Relaxed structures: Zn0.0625Cd0.9375Se/Hg0.0625Mg0.9375Se on Zn0.125Cd0.875Se(001)

Each layer is strained to the substrate's lattice, and an alloy is one quasirandom cell.

Bulk Hg0.0625Mg0.9375Se, strained in its (001) plane (1 Hg, 15 Mg and 16 Se atoms), relaxed in r2SCAN+rVV10:
32
Lattice="8.5659 0 0 0 8.5659 0 0 0 11.5678" pbc="T T T"
Mg 4.283 -0.001 0.701
Mg 0 4.282 0.744
Mg 4.282 4.283 0.743
Hg 8.564 8.565 0.705
Se 2.208 0 2.226
Se 2.138 4.283 2.183
Se 6.428 4.273 2.181
Se 6.357 8.556 2.229
Mg 6.429 2.143 3.64
Mg 2.129 2.152 3.638
Mg 2.143 6.415 3.639
Mg 6.446 6.4 3.638
Se 4.279 2.143 5.063
Se 8.563 2.139 5.082
Se 0.009 6.425 5.083
Se 4.293 6.421 5.061
Mg 4.284 0 6.489
Mg 8.565 0.001 6.529
Mg 0.001 4.283 6.523
Mg 4.282 4.283 6.484
Se 2.152 0.012 7.949
Se 2.155 4.294 7.933
Se 6.41 4.281 7.926
Se 6.413 8.564 7.955
Mg 2.167 2.164 9.377
Mg 6.4 2.158 9.375
Mg 2.155 6.433 9.375
Mg 6.397 6.405 9.374
Se 0 2.219 10.771
Se 4.284 2.151 10.849
Se 8.56 6.345 10.772
Se 4.278 6.414 10.846

A superlattice of the two layers (22 Cd, 2 Hg, 22 Mg, 48 Se and 2 Zn atoms), relaxed in r2SCAN:
96
Lattice="8.5659 0 0 0 8.5659 0 0 0 35.7398" pbc="T T T"
Zn 0 0 0.742
Cd 4.283 -0.001 0.737
Cd 0 4.282 0.717
Cd 4.283 4.283 0.744
Se 2.029 8.565 2.164
Se 6.537 8.565 2.164
Se 2.136 4.282 2.274
Se 6.43 4.282 2.274
Cd 2.123 2.109 3.777
Cd 6.444 2.11 3.776
Cd 2.122 6.454 3.777
Cd 6.444 6.454 3.776
Se 4.284 2.132 5.319
Se 4.283 6.43 5.319
Se 0.001 2.14 5.352
Se 0 6.424 5.352
Cd 0 4.282 6.903
Cd 4.283 4.281 6.894
Cd 0 8.565 6.896
Cd 4.283 8.564 6.886
Se 2.142 8.565 8.438
Se 6.424 8.565 8.438
Se 2.135 4.282 8.47
Se 6.431 4.282 8.47
Cd 2.11 2.123 10.013
Cd 6.456 2.123 10.013
Cd 2.11 6.441 10.013
Cd 6.456 6.441 10.013
Se 4.283 2.135 11.515
Se 4.283 6.43 11.515
Se 0 2.025 11.626
Se 0 6.539 11.626
Cd 0 4.282 13.046
Cd 4.283 4.282 13.044
Cd 4.283 0 13.072
Zn 0 8.565 13.06
Se 2.027 -0.001 14.492
Se 6.539 0 14.492
Se 2.146 4.283 14.586
Se 6.419 4.283 14.586
Cd 2.137 2.112 16.097
Cd 6.429 2.113 16.097
Cd 2.137 6.453 16.097
Cd 6.429 6.453 16.097
Se 4.283 2.124 17.662
Se 0 2.208 17.654
Se 0 6.358 17.655
Se 4.283 6.442 17.662
Mg 4.283 0 19.102
Mg 4.283 4.283 19.086
Hg 8.565 0 19.154
Mg 0 4.283 19.157
Se 2.228 0 20.641
Se 6.337 -0.001 20.642
Se 2.159 4.283 20.559
Se 6.408 4.282 20.559
Mg 2.147 2.16 22.027
Mg 6.418 2.16 22.027
Mg 2.149 6.406 22.027
Mg 6.42 6.404 22.027
Se 0 2.145 23.453
Se 4.283 2.148 23.467
Se 0.001 6.421 23.453
Se 4.284 6.418 23.467
Mg 0 0 24.895
Mg 4.284 0 24.889
Mg 0.001 4.283 24.896
Mg 4.283 4.283 24.892
Se 2.146 0.001 26.333
Se 6.421 0 26.333
Se 2.148 4.284 26.319
Se 6.419 4.283 26.318
Mg 2.163 2.149 27.758
Mg 6.404 2.148 27.758
Mg 2.162 6.42 27.758
Mg 6.403 6.418 27.758
Se 0.001 2.224 29.142
Se 0 6.341 29.143
Se 4.284 2.158 29.224
Se 4.283 6.407 29.224
Hg -0.001 0 30.632
Mg 4.283 0 30.627
Mg 0.001 4.283 30.677
Mg 4.283 4.283 30.7
Se 2.212 0 32.139
Se 2.122 4.283 32.133
Se 6.445 4.281 32.132
Se 6.354 8.565 32.14
Mg 2.116 2.132 33.562
Mg 6.449 2.131 33.562
Mg 2.118 6.433 33.562
Mg 6.452 6.431 33.562
Se 4.282 2.147 34.93
Se 4.285 6.418 34.93
Se 0 2.022 35.031
Se 0.001 6.543 35.031
